Relaxed structures: NaPdTl2F6

One point defect at a time was put into NaPdTl2F6: F interstitial; Pd interstitial. The perfect cell has 30 atoms. Its lattice was held, and the atoms relaxed.

A neutral F interstitial in NaPdTl2F6 (I4/mmm), 30-atom cell, relaxed in r2SCAN:
31
Lattice="-5.9467 0 0 0 -5.9467 0 -2.9734 2.9734 13.2707" pbc="T T T"
F -4.445 -4.362 0.063
Pd -2.939 -3.108 0.131
F -1.422 -1.842 0.177
F -4.244 -1.728 0.675
Tl -2.872 -0.04 2.205
Tl -5.945 -3.057 2.282
F -2.712 -3.338 2.406
F -5.908 -0.048 2.463
Na -2.955 -3.026 4.507
F -4.55 -1.438 4.48
F -1.363 -1.404 4.5
Pd -5.913 -0.043 4.508
F -4.522 -4.635 4.555
F -1.325 -4.608 4.584
Tl -2.974 -0.079 6.612
F -5.925 -0.03 6.568
F -2.873 -2.982 6.751
Tl -6.014 -2.906 6.776
Pd -3.155 -3.034 8.726
F -4.246 -1.37 8.707
Na -6.01 0.181 8.799
F -2.169 1.21 8.759
F -5.58 -3.748 9.147
F -7.195 -1.51 9.399
F -3.545 -3.024 10.739
Tl -5.698 -2.346 10.79
F -5.471 -0.22 10.951
Tl -2.709 0.083 11.116
F -7.037 2.259 11.622
F -4.731 -1.744 12.937
Na -8.743 2.774 13.126

A neutral F interstitial in NaPdTl2F6 (I4/mmm), 30-atom cell, relaxed in PBEsol:
31
Lattice="-5.9452 0 0 0 -5.9452 0 -2.9726 2.9726 13.2497" pbc="T T T"
F -4.46 -4.32 0.029
Pd -2.901 -3.146 0.146
F -1.344 -1.943 0.221
F -4.127 -1.722 0.707
Tl -5.893 -3.063 2.303
Tl -2.814 -0.046 2.262
F -2.632 -3.391 2.388
F -5.889 -0.005 2.418
F -4.513 -1.43 4.433
Na -2.92 -3.02 4.495
F -1.334 -1.397 4.459
Pd -5.88 -0.036 4.491
F -4.485 -4.627 4.559
F -1.291 -4.597 4.595
F -5.891 -0.057 6.567
Tl -2.967 -0.081 6.589
Tl -5.959 -2.887 6.689
F -2.812 -2.928 6.765
Pd -3.209 -3.02 8.705
F -4.256 -1.342 8.683
F -2.279 1.205 8.749
Na -6.042 0.2 8.793
F -5.684 -3.692 9.066
F -7.284 -1.463 9.424
F -3.637 -3.058 10.678
Tl -5.777 -2.346 10.764
F -5.512 -0.215 10.972
Tl -2.756 0.081 11.103
F -7.118 2.241 11.589
F -4.766 -1.8 12.913
Na -8.72 2.758 13.19

A neutral Pd interstitial in NaPdTl2F6 (I4/mmm), 30-atom cell, relaxed in r2SCAN:
{"group": "P-1", "cell": {"a": 5.947, "b": 5.947, "c": 13.921, "alpha": 102.33, "beta": 102.33, "gamma": 90.0}, "sites": [["F", "2i", 0.0772, 0.9635, 0.1572], ["F", "2i", 0.0833, 0.1045, 0.67], ["F", "2i", 0.1445, 0.6349, 0.6797], ["F", "2i", 0.2032, 0.3309, 0.031], ["F", "2i", 0.2062, 0.3117, 0.5014], ["F", "2i", 0.3087, 0.4219, 0.3168], ["F", "2i", 0.3241, 0.8151, 0.0084], ["F", "2i", 0.3921, 0.9729, 0.3455], ["F", "2i", 0.4363, 0.638, 0.1867], ["Na", "1a", 0, 0, 0], ["Na", "2i", 0.3764, 0.3346, 0.6543], ["Pd", "2i", 0.1185, 0.1629, 0.3295], ["Pd", "2i", 0.437, 0.5857, 0.9114], ["Tl", "2i", 0.0005, 0.583, 0.1522], ["Tl", "2i", 0.2266, 0.7435, 0.4941], ["Tl", "2i", 0.4687, 0.945, 0.8103]]}

A neutral Pd interstitial in NaPdTl2F6 (I4/mmm), 30-atom cell, relaxed in PBEsol:
{"group": "P-1", "cell": {"a": 5.945, "b": 5.945, "c": 13.901, "alpha": 102.35, "beta": 102.35, "gamma": 90.0}, "sites": [["F", "2i", 0.074, 0.1062, 0.6672], ["F", "2i", 0.0752, 0.9648, 0.1588], ["F", "2i", 0.1537, 0.6451, 0.6802], ["F", "2i", 0.1958, 0.3352, 0.0315], ["F", "2i", 0.2071, 0.3166, 0.5008], ["F", "2i", 0.2934, 0.428, 0.3134], ["F", "2i", 0.3297, 0.8202, 0.0085], ["F", "2i", 0.398, 0.9863, 0.3468], ["F", "2i", 0.4376, 0.6426, 0.1857], ["Na", "1a", 0, 0, 0], ["Na", "2i", 0.3791, 0.3336, 0.6544], ["Pd", "2i", 0.1168, 0.1643, 0.3294], ["Pd", "2i", 0.4414, 0.5864, 0.9124], ["Tl", "2i", 0.0062, 0.4171, 0.8498], ["Tl", "2i", 0.2223, 0.7452, 0.494], ["Tl", "2i", 0.4745, 0.9411, 0.8121]]}
